Relaxed structures from a DFT study of these cases:
- a 2-atom Ni cluster on Ru(0001)
- a single Ni adatom on Ru(0001)
- a 3-atom Ni cluster on Ru(0001)
- a 4-atom Ni cluster on Ru(0001)
- a 5-atom Ni cluster on Ru(0001)
- a 6-atom Ni cluster on Ru(0001)

They can include metastable forms and reference structures, such as a clean host or a free molecule. Learned potentials proposed many of the starting structures, and made any amorphous part.

A slab (Ni5Ru64, net moment 5.9 μB), relaxed in r2SCAN+rVV10 with the first 32 atoms held:
69
Lattice="10.7864 0 0 5.3932 9.3413 0 0 0 24.9" pbc="T T F"
Ru 0 0 2
Ru 2.697 0 2
Ru 5.393 0 2
Ru 8.09 0 2
Ru 1.348 2.335 2
Ru 4.045 2.335 2
Ru 6.742 2.335 2
Ru 9.438 2.335 2
Ru 2.697 4.671 2
Ru 5.393 4.671 2
Ru 8.09 4.671 2
Ru 10.786 4.671 2
Ru 4.045 7.006 2
Ru 6.742 7.006 2
Ru 9.438 7.006 2
Ru 12.135 7.006 2
Ru 2.697 1.557 4.127
Ru 5.393 1.557 4.127
Ru 8.09 1.557 4.127
Ru 10.786 1.557 4.127
Ru 4.045 3.892 4.127
Ru 6.742 3.892 4.127
Ru 9.438 3.892 4.127
Ru 12.135 3.892 4.127
Ru 5.393 6.228 4.127
Ru 8.09 6.228 4.127
Ru 10.786 6.228 4.127
Ru 13.483 6.228 4.127
Ru 6.742 8.563 4.127
Ru 9.438 8.563 4.127
Ru 12.135 8.563 4.127
Ru 14.831 8.563 4.127
Ru 2.701 0.003 6.246
Ru 8.065 0.008 6.231
Ru 1.362 2.341 6.244
Ru 4.046 2.339 6.245
Ru 6.736 2.338 6.247
Ru 9.421 2.354 6.231
Ru 4.05 6.982 6.237
Ru 6.741 7.002 6.249
Ru 5.411 9.334 6.21
Ru 2.703 4.668 6.264
Ru 5.391 4.671 6.25
Ru 8.093 4.67 6.254
Ru 10.785 4.67 6.257
Ru 9.442 7.005 6.259
Ru 12.134 7.007 6.257
Ru 10.79 9.34 6.257
Ru 14.836 8.526 8.243
Ru 2.679 1.548 8.343
Ru 5.398 1.558 8.311
Ru 8.049 1.579 8.33
Ru 10.832 1.552 8.273
Ru 4.047 3.888 8.312
Ru 6.741 3.893 8.311
Ru 12.139 3.889 8.324
Ru 8.097 6.216 8.314
Ru 10.789 6.223 8.318
Ru 13.485 6.224 8.32
Ru 5.397 6.253 8.342
Ru 9.445 8.566 8.314
Ru 12.136 8.562 8.349
Ru 9.438 3.914 8.35
Ru 6.764 8.555 8.357
Ni 9.594 2.131 10.234
Ni 8.461 0.035 10.286
Ni 1.043 0.835 10.329
Ni 5.183 8.176 10.352
Ni 10.076 0.502 11.869

A slab (Ni5Ru64, net moment 5.3 μB), relaxed in r2SCAN+rVV10 with the first 32 atoms held:
69
Lattice="10.7864 0 0 5.3932 9.3413 0 0 0 24.9" pbc="T T F"
Ru 0 0 2
Ru 2.697 0 2
Ru 5.393 0 2
Ru 8.09 0 2
Ru 1.348 2.335 2
Ru 4.045 2.335 2
Ru 6.742 2.335 2
Ru 9.438 2.335 2
Ru 2.697 4.671 2
Ru 5.393 4.671 2
Ru 8.09 4.671 2
Ru 10.786 4.671 2
Ru 4.045 7.006 2
Ru 6.742 7.006 2
Ru 9.438 7.006 2
Ru 12.135 7.006 2
Ru 2.697 1.557 4.127
Ru 5.393 1.557 4.127
Ru 8.09 1.557 4.127
Ru 10.786 1.557 4.127
Ru 4.045 3.892 4.127
Ru 6.742 3.892 4.127
Ru 9.438 3.892 4.127
Ru 12.135 3.892 4.127
Ru 5.393 6.228 4.127
Ru 8.09 6.228 4.127
Ru 10.786 6.228 4.127
Ru 13.483 6.228 4.127
Ru 6.742 8.563 4.127
Ru 9.438 8.563 4.127
Ru 12.135 8.563 4.127
Ru 14.831 8.563 4.127
Ru 6.753 2.344 6.245
Ru 12.123 2.344 6.245
Ru 4.045 2.352 6.216
Ru 5.4 4.673 6.243
Ru 8.091 4.669 6.243
Ru 10.785 4.669 6.243
Ru 13.476 4.673 6.244
Ru 9.438 6.997 6.245
Ru 8.084 9.321 6.232
Ru 10.792 9.321 6.232
Ru 0 0 6.255
Ru 8.089 0 6.255
Ru 9.438 2.344 6.263
Ru 6.742 7.011 6.255
Ru 12.134 7.011 6.255
Ru 14.831 7.011 6.258
Ru 2.675 1.599 8.289
Ru 5.415 1.599 8.289
Ru 8.094 1.561 8.321
Ru 10.783 1.561 8.321
Ru 6.726 3.881 8.341
Ru 9.438 3.898 8.309
Ru 12.15 3.881 8.341
Ru 5.401 6.237 8.312
Ru 8.09 6.231 8.309
Ru 10.786 6.231 8.309
Ru 13.475 6.237 8.312
Ru 9.438 8.503 8.322
Ru 6.725 8.556 8.348
Ru 12.151 8.556 8.348
Ru 14.831 8.568 8.317
Ru 4.045 3.927 8.35
Ni 2.848 0.198 10.225
Ni 5.242 0.198 10.224
Ni 2.863 2.873 10.318
Ni 5.229 2.873 10.318
Ni 4.042 1.479 11.741

A slab (Ni5Ru64), relaxed in RPBE with the first 32 atoms held:
69
Lattice="10.9376 0 0 5.4688 9.4723 0 0 0 25.2491" pbc="T T F"
Ru 0 0 2.028
Ru 2.735 0 2.028
Ru 5.469 0 2.028
Ru 8.203 0 2.028
Ru 1.367 2.368 2.028
Ru 4.102 2.368 2.028
Ru 6.837 2.368 2.028
Ru 9.57 2.368 2.028
Ru 2.735 4.737 2.028
Ru 5.469 4.737 2.028
Ru 8.203 4.737 2.028
Ru 10.937 4.737 2.028
Ru 4.102 7.104 2.028
Ru 6.836 7.104 2.028
Ru 9.57 7.104 2.028
Ru 12.305 7.104 2.028
Ru 2.735 1.579 4.185
Ru 5.469 1.579 4.185
Ru 8.203 1.579 4.185
Ru 10.937 1.579 4.185
Ru 4.102 3.947 4.185
Ru 6.836 3.947 4.185
Ru 9.57 3.947 4.185
Ru 12.305 3.947 4.185
Ru 5.469 6.315 4.185
Ru 8.203 6.315 4.185
Ru 10.937 6.315 4.185
Ru 13.672 6.315 4.185
Ru 6.837 8.683 4.185
Ru 9.57 8.683 4.185
Ru 12.305 8.683 4.185
Ru 15.039 8.683 4.185
Ru 1.369 2.372 6.341
Ru 4.083 2.37 6.328
Ru 6.851 2.377 6.315
Ru 9.58 2.375 6.33
Ru 5.468 4.747 6.34
Ru 8.214 4.742 6.329
Ru 10.936 4.736 6.346
Ru 13.664 4.737 6.336
Ru 4.101 7.104 6.332
Ru 6.834 7.103 6.335
Ru 9.575 7.104 6.341
Ru 12.301 7.097 6.336
Ru 5.467 9.471 6.335
Ru 8.201 9.471 6.335
Ru 10.93 9.455 6.327
Ru 13.681 9.467 6.34
Ru 2.707 1.567 8.448
Ru 5.467 1.578 8.422
Ru 8.243 1.64 8.444
Ru 10.945 1.576 8.418
Ru 9.557 3.939 8.419
Ru 6.909 3.951 8.444
Ru 12.313 3.951 8.424
Ru 8.204 6.323 8.419
Ru 10.945 6.32 8.424
Ru 13.67 6.314 8.424
Ru 6.82 8.674 8.419
Ru 9.546 8.665 8.448
Ru 4.034 3.947 8.451
Ru 5.463 6.364 8.46
Ru 12.271 8.624 8.451
Ru 15.078 8.654 8.46
Ni 8.055 0.101 10.303
Ni 5.482 4.557 10.302
Ni 5.516 0.135 10.377
Ni 4.242 2.341 10.377
Ni 6.742 2.314 10.401

A slab (Ni5Ru64, net moment 3.1 μB), relaxed in RPBE with the first 32 atoms held:
69
Lattice="10.9376 0 0 5.4688 9.4723 0 0 0 25.2491" pbc="T T F"
Ru 0 0 2.028
Ru 2.735 0 2.028
Ru 5.469 0 2.028
Ru 8.203 0 2.028
Ru 1.367 2.368 2.028
Ru 4.102 2.368 2.028
Ru 6.837 2.368 2.028
Ru 9.57 2.368 2.028
Ru 2.735 4.737 2.028
Ru 5.469 4.737 2.028
Ru 8.203 4.737 2.028
Ru 10.937 4.737 2.028
Ru 4.102 7.104 2.028
Ru 6.836 7.104 2.028
Ru 9.57 7.104 2.028
Ru 12.305 7.104 2.028
Ru 2.735 1.579 4.185
Ru 5.469 1.579 4.185
Ru 8.203 1.579 4.185
Ru 10.937 1.579 4.185
Ru 4.102 3.947 4.185
Ru 6.836 3.947 4.185
Ru 9.57 3.947 4.185
Ru 12.305 3.947 4.185
Ru 5.469 6.315 4.185
Ru 8.203 6.315 4.185
Ru 10.937 6.315 4.185
Ru 13.672 6.315 4.185
Ru 6.837 8.683 4.185
Ru 9.57 8.683 4.185
Ru 12.305 8.683 4.185
Ru 15.039 8.683 4.185
Ru 2.74 0.005 6.332
Ru 8.18 0.009 6.32
Ru 1.383 2.37 6.332
Ru 4.1 2.371 6.333
Ru 6.834 2.369 6.337
Ru 9.552 2.388 6.318
Ru 5.465 4.737 6.332
Ru 8.207 4.735 6.338
Ru 10.937 4.736 6.344
Ru 4.106 7.087 6.331
Ru 6.836 7.098 6.332
Ru 9.574 7.102 6.345
Ru 12.306 7.106 6.343
Ru 5.485 9.462 6.298
Ru 10.941 9.47 6.34
Ru 2.741 4.731 6.352
Ru 5.47 1.579 8.422
Ru 8.156 1.615 8.448
Ru 10.985 1.57 8.39
Ru 4.107 3.945 8.423
Ru 6.834 3.945 8.421
Ru 12.309 3.945 8.434
Ru 8.21 6.299 8.423
Ru 10.941 6.318 8.428
Ru 13.673 6.308 8.433
Ru 15.074 8.636 8.394
Ru 9.591 8.682 8.423
Ru 2.709 1.56 8.458
Ru 9.57 3.966 8.463
Ru 5.473 6.346 8.456
Ru 6.849 8.678 8.46
Ru 12.287 8.673 8.463
Ni 8.449 0.011 10.343
Ni 9.705 2.177 10.354
Ni 1.03 0.81 10.471
Ni 5.294 8.175 10.474
Ni 10.158 0.456 11.972

A slab (Ni6Ru64, net moment 6.5 μB), relaxed in r2SCAN+rVV10 with the first 32 atoms held:
70
Lattice="10.7864 0 0 5.3932 9.3413 0 0 0 24.9" pbc="T T F"
Ru 0 0 2
Ru 2.697 0 2
Ru 5.393 0 2
Ru 8.09 0 2
Ru 1.348 2.335 2
Ru 4.045 2.335 2
Ru 6.742 2.335 2
Ru 9.438 2.335 2
Ru 2.697 4.671 2
Ru 5.393 4.671 2
Ru 8.09 4.671 2
Ru 10.786 4.671 2
Ru 4.045 7.006 2
Ru 6.742 7.006 2
Ru 9.438 7.006 2
Ru 12.135 7.006 2
Ru 2.697 1.557 4.127
Ru 5.393 1.557 4.127
Ru 8.09 1.557 4.127
Ru 10.786 1.557 4.127
Ru 4.045 3.892 4.127
Ru 6.742 3.892 4.127
Ru 9.438 3.892 4.127
Ru 12.135 3.892 4.127
Ru 5.393 6.228 4.127
Ru 8.09 6.228 4.127
Ru 10.786 6.228 4.127
Ru 13.483 6.228 4.127
Ru 6.742 8.563 4.127
Ru 9.438 8.563 4.127
Ru 12.135 8.563 4.127
Ru 14.831 8.563 4.127
Ru 0.007 0.008 6.246
Ru 2.693 0.008 6.246
Ru 5.376 0.012 6.232
Ru 8.11 0.012 6.232
Ru 4.038 2.337 6.247
Ru 9.449 2.337 6.247
Ru 2.695 4.664 6.246
Ru 10.791 4.664 6.246
Ru 12.136 6.986 6.232
Ru 1.35 2.337 6.257
Ru 6.744 2.344 6.257
Ru 5.395 4.672 6.251
Ru 8.092 4.671 6.251
Ru 4.053 7.003 6.257
Ru 6.743 7.008 6.251
Ru 9.433 7.003 6.257
Ru 2.71 1.552 8.307
Ru 5.33 1.562 8.338
Ru 8.155 1.562 8.338
Ru 10.776 1.551 8.307
Ru 4.048 3.894 8.311
Ru 9.436 3.894 8.311
Ru 12.137 3.906 8.307
Ru 10.816 6.171 8.337
Ru 13.456 6.171 8.338
Ru 6.742 8.56 8.311
Ru 9.403 8.617 8.338
Ru 12.136 8.563 8.286
Ru 14.869 8.617 8.338
Ru 6.743 3.939 8.354
Ru 5.435 6.206 8.354
Ru 8.05 6.205 8.354
Ni 6.742 2.056 10.195
Ni 9.68 7.146 10.194
Ni 14.59 7.146 10.195
Ni 12.134 7.146 10.263
Ni 10.908 9.271 10.263
Ni 13.362 9.271 10.263

A slab (Ni6Ru64, net moment 6.6 μB), relaxed in r2SCAN+rVV10 with the first 32 atoms held:
70
Lattice="10.7864 0 0 5.3932 9.3413 0 0 0 24.9" pbc="T T F"
Ru 0 0 2
Ru 2.697 0 2
Ru 5.393 0 2
Ru 8.09 0 2
Ru 1.348 2.335 2
Ru 4.045 2.335 2
Ru 6.742 2.335 2
Ru 9.438 2.335 2
Ru 2.697 4.671 2
Ru 5.393 4.671 2
Ru 8.09 4.671 2
Ru 10.786 4.671 2
Ru 4.045 7.006 2
Ru 6.742 7.006 2
Ru 9.438 7.006 2
Ru 12.135 7.006 2
Ru 2.697 1.557 4.127
Ru 5.393 1.557 4.127
Ru 8.09 1.557 4.127
Ru 10.786 1.557 4.127
Ru 4.045 3.892 4.127
Ru 6.742 3.892 4.127
Ru 9.438 3.892 4.127
Ru 12.135 3.892 4.127
Ru 5.393 6.228 4.127
Ru 8.09 6.228 4.127
Ru 10.786 6.228 4.127
Ru 13.483 6.228 4.127
Ru 6.742 8.563 4.127
Ru 9.438 8.563 4.127
Ru 12.135 8.563 4.127
Ru 14.831 8.563 4.127
Ru -0.001 0 6.249
Ru 4.03 2.338 6.244
Ru 6.758 2.348 6.224
Ru 9.453 2.345 6.233
Ru 12.137 2.342 6.244
Ru 5.394 4.679 6.239
Ru 8.103 4.679 6.244
Ru 13.474 4.673 6.249
Ru 8.095 9.338 6.245
Ru 13.488 9.329 6.243
Ru 10.788 4.673 6.259
Ru 4.05 7.005 6.253
Ru 6.739 7.001 6.257
Ru 9.446 7.011 6.259
Ru 12.131 7.002 6.252
Ru 10.783 9.333 6.257
Ru 2.627 1.514 8.325
Ru 5.405 1.561 8.306
Ru 8.164 1.568 8.297
Ru 10.799 1.554 8.307
Ru 4.006 3.924 8.321
Ru 6.783 3.936 8.325
Ru 9.424 3.88 8.307
Ru 12.142 3.894 8.312
Ru 8.093 6.237 8.312
Ru 10.792 6.234 8.316
Ru 13.488 6.231 8.317
Ru 6.733 8.561 8.313
Ru 14.847 8.554 8.345
Ru 5.387 6.191 8.357
Ru 12.1 8.519 8.359
Ru 9.434 8.566 8.357
Ni 7.916 0.128 10.226
Ni 3.982 2.268 10.175
Ni 6.903 2.317 10.188
Ni 5.499 0.266 10.323
Ni 5.397 4.153 10.373
Ni 5.442 2.179 11.887

A slab (Ni6Ru64, net moment 5.8 μB), relaxed in r2SCAN+rVV10 with the first 32 atoms held:
70
Lattice="10.7864 0 0 5.3932 9.3413 0 0 0 24.9" pbc="T T F"
Ru 0 0 2
Ru 2.697 0 2
Ru 5.393 0 2
Ru 8.09 0 2
Ru 1.348 2.335 2
Ru 4.045 2.335 2
Ru 6.742 2.335 2
Ru 9.438 2.335 2
Ru 2.697 4.671 2
Ru 5.393 4.671 2
Ru 8.09 4.671 2
Ru 10.786 4.671 2
Ru 4.045 7.006 2
Ru 6.742 7.006 2
Ru 9.438 7.006 2
Ru 12.135 7.006 2
Ru 2.697 1.557 4.127
Ru 5.393 1.557 4.127
Ru 8.09 1.557 4.127
Ru 10.786 1.557 4.127
Ru 4.045 3.892 4.127
Ru 6.742 3.892 4.127
Ru 9.438 3.892 4.127
Ru 12.135 3.892 4.127
Ru 5.393 6.228 4.127
Ru 8.09 6.228 4.127
Ru 10.786 6.228 4.127
Ru 13.483 6.228 4.127
Ru 6.742 8.563 4.127
Ru 9.438 8.563 4.127
Ru 12.135 8.563 4.127
Ru 14.831 8.563 4.127
Ru 1.357 2.338 6.246
Ru 6.737 2.338 6.246
Ru 9.44 2.316 6.224
Ru 2.703 4.68 6.248
Ru 5.391 4.679 6.249
Ru 8.078 4.689 6.242
Ru 10.803 4.689 6.242
Ru 9.441 7.008 6.249
Ru 5.395 9.331 6.239
Ru 13.484 9.331 6.239
Ru 2.696 0.006 6.254
Ru 5.397 0.006 6.253
Ru 4.047 2.335 6.253
Ru 4.047 7.009 6.258
Ru 6.743 7.002 6.254
Ru 12.139 7.002 6.253
Ru 8.079 1.496 8.323
Ru 10.801 1.496 8.323
Ru 4.047 3.889 8.316
Ru 6.707 3.935 8.341
Ru 9.439 3.897 8.272
Ru 12.175 3.933 8.339
Ru 5.393 6.224 8.314
Ru 13.487 6.224 8.313
Ru 8.095 6.262 8.345
Ru 10.784 6.267 8.345
Ru 6.749 8.556 8.31
Ru 9.441 8.574 8.314
Ru 12.129 8.555 8.31
Ru 14.833 8.582 8.306
Ru 2.692 1.565 8.354
Ru 5.398 1.563 8.353
Ni 9.439 2.348 10.179
Ni 7.006 2.474 10.249
Ni 8.203 4.581 10.242
Ni 10.683 4.593 10.235
Ni 11.862 2.482 10.257
Ni 9.458 3.699 11.953

A slab (Ni6Ru64, net moment 0.5 μB), relaxed in RPBE with the first 32 atoms held:
70
Lattice="10.9376 0 0 5.4688 9.4723 0 0 0 25.2491" pbc="T T F"
Ru 0 0 2.028
Ru 2.735 0 2.028
Ru 5.469 0 2.028
Ru 8.203 0 2.028
Ru 1.367 2.368 2.028
Ru 4.102 2.368 2.028
Ru 6.837 2.368 2.028
Ru 9.57 2.368 2.028
Ru 2.735 4.737 2.028
Ru 5.469 4.737 2.028
Ru 8.203 4.737 2.028
Ru 10.937 4.737 2.028
Ru 4.102 7.104 2.028
Ru 6.836 7.104 2.028
Ru 9.57 7.104 2.028
Ru 12.305 7.104 2.028
Ru 2.735 1.579 4.185
Ru 5.469 1.579 4.185
Ru 8.203 1.579 4.185
Ru 10.937 1.579 4.185
Ru 4.102 3.947 4.185
Ru 6.836 3.947 4.185
Ru 9.57 3.947 4.185
Ru 12.305 3.947 4.185
Ru 5.469 6.315 4.185
Ru 8.203 6.315 4.185
Ru 10.937 6.315 4.185
Ru 13.672 6.315 4.185
Ru 6.837 8.683 4.185
Ru 9.57 8.683 4.185
Ru 12.305 8.683 4.185
Ru 15.039 8.683 4.185
Ru 0.005 0.008 6.333
Ru 2.729 0.008 6.333
Ru 5.454 0.009 6.32
Ru 8.218 0.009 6.32
Ru 1.367 2.368 6.345
Ru 4.092 2.369 6.333
Ru 6.836 2.378 6.345
Ru 9.58 2.369 6.333
Ru 2.73 4.728 6.333
Ru 5.471 4.738 6.337
Ru 8.201 4.738 6.337
Ru 10.942 4.728 6.333
Ru 4.11 7.1 6.345
Ru 6.836 7.102 6.337
Ru 9.562 7.1 6.345
Ru 12.305 7.087 6.32
Ru 2.745 1.573 8.419
Ru 5.402 1.579 8.447
Ru 8.27 1.579 8.447
Ru 10.927 1.572 8.419
Ru 4.101 3.946 8.422
Ru 9.571 3.946 8.422
Ru 12.305 3.96 8.419
Ru 10.971 6.257 8.447
Ru 13.639 6.257 8.447
Ru 6.836 8.684 8.422
Ru 9.537 8.741 8.447
Ru 12.305 8.683 8.42
Ru 15.073 8.741 8.447
Ru 6.836 4.002 8.468
Ru 5.517 6.287 8.468
Ru 8.155 6.287 8.469
Ni 6.836 2.165 10.309
Ni 9.746 7.206 10.309
Ni 14.864 7.206 10.309
Ni 12.305 7.237 10.407
Ni 11.052 9.406 10.407
Ni 13.557 9.406 10.407

A slab (Ni6Ru64, net moment 3.2 μB), relaxed in RPBE with the first 32 atoms held:
70
Lattice="10.9376 0 0 5.4688 9.4723 0 0 0 25.2491" pbc="T T F"
Ru 0 0 2.028
Ru 2.735 0 2.028
Ru 5.469 0 2.028
Ru 8.203 0 2.028
Ru 1.367 2.368 2.028
Ru 4.102 2.368 2.028
Ru 6.837 2.368 2.028
Ru 9.57 2.368 2.028
Ru 2.735 4.737 2.028
Ru 5.469 4.737 2.028
Ru 8.203 4.737 2.028
Ru 10.937 4.737 2.028
Ru 4.102 7.104 2.028
Ru 6.836 7.104 2.028
Ru 9.57 7.104 2.028
Ru 12.305 7.104 2.028
Ru 2.735 1.579 4.185
Ru 5.469 1.579 4.185
Ru 8.203 1.579 4.185
Ru 10.937 1.579 4.185
Ru 4.102 3.947 4.185
Ru 6.836 3.947 4.185
Ru 9.57 3.947 4.185
Ru 12.305 3.947 4.185
Ru 5.469 6.315 4.185
Ru 8.203 6.315 4.185
Ru 10.937 6.315 4.185
Ru 13.672 6.315 4.185
Ru 6.837 8.683 4.185
Ru 9.57 8.683 4.185
Ru 12.305 8.683 4.185
Ru 15.039 8.683 4.185
Ru 1.371 2.372 6.341
Ru 4.079 2.373 6.328
Ru 6.856 2.38 6.313
Ru 9.578 2.374 6.33
Ru 5.466 4.745 6.33
Ru 8.213 4.74 6.33
Ru 10.937 4.736 6.347
Ru 13.664 4.734 6.339
Ru 4.104 7.106 6.339
Ru 6.832 7.102 6.339
Ru 9.575 7.106 6.341
Ru 12.299 7.098 6.339
Ru 8.201 9.471 6.336
Ru 10.93 9.45 6.329
Ru 13.678 9.465 6.33
Ru 16.403 9.47 6.338
Ru 5.462 1.574 8.382
Ru 8.257 1.605 8.438
Ru 10.948 1.575 8.421
Ru 9.556 3.939 8.42
Ru 6.886 3.981 8.438
Ru 12.31 3.951 8.426
Ru 8.205 6.325 8.421
Ru 10.944 6.318 8.427
Ru 13.673 6.316 8.429
Ru 6.825 8.678 8.424
Ru 2.705 1.561 8.454
Ru 4.05 3.957 8.454
Ru 5.466 6.311 8.465
Ru 12.286 8.633 8.455
Ru 9.544 8.668 8.454
Ru 15.036 8.683 8.465
Ni 6.817 2.358 10.347
Ni 5.495 0.141 10.392
Ni 8.004 0.13 10.377
Ni 4.23 2.319 10.388
Ni 5.48 4.495 10.377
Ni 5.608 1.667 12.18
